Relaxed structures: P212121 GeF2(011) on P42/mnm NiF2(100)

1 cell of GeF2(011) on 3 of NiF2(100), with [100] along [010]; the film is strained by +4.7% and −2.8% in the plane and −0.1% along its normal. The learned potential PET-MAD placed the film on the substrate, for up to three pairs of terminations. DFT then relaxed up to 6 Å on each side of the interface, with the rest of the substrate held and the rest of the film rigid, and the same atoms of each slab alone.

The interface (88 F, 20 Ge and 24 Ni atoms), relaxed in r2SCAN+rVV10:
132
Lattice="0 4.6184 0 -9.1733 0 0 0 0 53.76" pbc="T T F"
F -6.116 1.661 7.03
F -3.059 1.661 7.03
F -0.001 1.661 7.03
Ni -7.645 2.248 8.007
Ni -4.587 2.248 8.007
Ni -1.53 2.248 8.007
F -6.116 3.317 8.858
F -3.059 3.317 8.858
F -0.001 3.317 8.858
F -7.646 0.944 9.448
F -4.588 0.944 9.448
F -1.53 0.944 9.448
Ni -6.117 0.002 10.328
Ni -3.059 0.002 10.328
Ni -0.001 0.002 10.328
F -7.645 3.695 11.214
F -4.587 3.695 11.214
F -1.53 3.695 11.214
F -6.115 1.394 11.723
F -3.058 1.394 11.723
F 0 1.394 11.723
Ni -7.644 2.309 12.616
Ni -4.587 2.309 12.616
Ni -1.529 2.309 12.616
F -6.115 3.22 13.527
F -3.058 3.22 13.527
F 0 3.22 13.527
F -7.644 0.911 14.014
F -4.587 0.911 14.014
F -1.529 0.911 14.014
Ni -6.115 0 14.925
Ni -3.058 0 14.925
Ni 0 0 14.925
F -7.644 3.707 15.836
F -4.587 3.707 15.836
F -1.529 3.707 15.836
F -6.115 1.398 16.324
F -3.058 1.398 16.324
F 0 1.398 16.324
Ni -7.644 2.309 17.235
Ni -4.587 2.309 17.235
Ni -1.529 2.309 17.235
F -6.115 3.22 18.146
F -3.058 3.22 18.146
F 0 3.22 18.146
F -7.644 0.911 18.633
F -4.587 0.911 18.633
F -1.529 0.911 18.633
Ni -6.115 0 19.544
Ni -3.058 0 19.544
Ni 0 0 19.544
F -4.591 3.707 20.45
F -7.643 3.706 20.454
F -1.525 3.707 20.453
F -6.133 1.406 20.946
F -3.055 1.391 20.945
F -9.162 1.391 20.959
Ni -4.602 2.31 21.846
Ni -1.519 2.305 21.849
Ni -7.642 2.332 21.885
F -3.061 3.216 22.731
F -6.103 3.249 22.782
F -0.01 3.252 22.767
F -7.639 0.948 23.28
F -4.572 0.936 23.258
F -1.565 0.934 23.29
Ni -3.091 4.585 24.112
Ni -9.16 0.021 24.193
Ni -6.104 0.023 24.231
F -1.589 3.701 25.039
F -7.65 3.832 25.134
F -4.521 3.854 25.162
F -0.163 1.45 25.609
F -5.972 1.5 25.58
Ge -1.69 2.067 26.451
Ge -5.246 2.006 27.2
F -0.71 3.269 27.376
F -7.051 2.678 27.611
Ge -7.908 4.439 27.612
F -5.886 0.385 27.93
F -1.312 1.094 28.425
F -3.66 0.662 29.463
F -8.068 4.064 29.477
Ge -2.034 0.006 29.803
Ge -8.071 2.397 30.759
F -1.769 1.486 31.172
F -6.357 3.022 31.22
F -3.796 3.361 31.667
F -8.881 3.582 31.885
Ge -5.181 4.59 31.892
F -7.668 1.258 32.841
Ge -2.191 2.325 32.879
F -3.457 1.046 33.175
F -5.503 3.884 33.623
F -0.906 0.791 33.697
Ge -8.391 0.033 34.011
Ge -5.447 2.308 35.085
F -3.759 3.054 35.434
F -8.211 1.516 35.49
F -1.176 3.316 35.892
F -6.214 3.582 36.168
Ge -2.514 4.59 36.175
F -5.001 1.258 37.125
Ge -8.698 2.325 37.163
F -0.791 1.046 37.459
F -2.836 3.884 37.907
F -7.413 0.791 37.98
Ge -5.725 0.033 38.294
Ge -2.78 2.308 39.368
F -1.093 3.054 39.718
F -5.544 1.516 39.773
F -7.683 3.316 40.175
F -3.548 3.582 40.452
Ge -9.021 4.59 40.458
F -2.335 1.258 41.408
Ge -6.032 2.325 41.446
F -7.298 1.046 41.742
F -0.201 3.812 42.146
F -4.738 0.741 42.267
Ge -3.063 0.018 42.565
Ge -0.018 2.242 43.655
F -7.538 2.919 43.895
F -2.946 1.56 44.141
F -4.855 3.3 44.613
Ge -6.218 0.052 44.945
F -0.719 3.6 44.877
F -8.748 1.197 45.754
Ge -3.455 2.349 45.781
F -4.694 0.986 46.06
F -6.681 3.825 46.433
F -1.969 0.66 46.59
Ge -0.352 4.422 46.681

The strained slab of P212121 GeF2(011) alone (40 F and 20 Ge atoms), relaxed in r2SCAN+rVV10:
60
Lattice="0 4.6184 0 -9.1733 0 0 0 0 33.6" pbc="T T F"
Ge -1.602 2.145 6.829
F -9.144 2.975 6.958
F -4.359 1.564 7.098
F -6.418 3.282 7.418
Ge -7.657 0.015 7.715
F -2.369 3.551 7.741
F -1.245 1.326 8.641
Ge -4.899 2.365 8.588
F -6.235 0.979 8.862
F -8.124 3.865 9.365
F -3.597 0.625 9.615
Ge -1.934 4.576 9.842
Ge -8.091 2.314 10.921
F -1.742 1.508 11.334
F -6.396 3.026 11.323
F -3.811 3.327 11.767
F -8.861 3.564 12.01
Ge -5.161 4.572 12.017
F -7.648 1.24 12.967
Ge -2.171 2.307 13.005
F -3.438 1.028 13.301
F -5.483 3.866 13.749
F -0.886 0.773 13.822
Ge -8.371 0.015 14.136
Ge -5.427 2.29 15.21
F -8.191 1.498 15.615
F -3.739 3.036 15.56
F -1.156 3.298 16.017
F -6.194 3.564 16.294
Ge -2.494 4.572 16.3
F -4.981 1.24 17.25
Ge -8.678 2.307 17.288
F -0.771 1.028 17.584
F -2.817 3.866 18.032
F -7.393 0.773 18.106
Ge -5.705 0.015 18.419
Ge -2.76 2.29 19.493
F -1.073 3.036 19.843
F -5.524 1.498 19.898
F -7.663 3.298 20.3
F -3.528 3.564 20.577
Ge -9.002 4.572 20.584
F -2.315 1.24 21.533
Ge -6.012 2.307 21.571
F -7.278 1.028 21.867
F -0.181 3.795 22.271
F -4.718 0.723 22.393
Ge -3.043 0 22.69
Ge -9.171 2.224 23.781
F -7.518 2.901 24.02
F -2.926 1.542 24.266
F -4.835 3.282 24.738
F -0.699 3.583 25.002
Ge -6.198 0.034 25.07
F -8.729 1.179 25.879
Ge -3.435 2.331 25.906
F -4.674 0.968 26.185
F -6.661 3.807 26.559
F -1.949 0.642 26.715
Ge -0.332 4.404 26.806
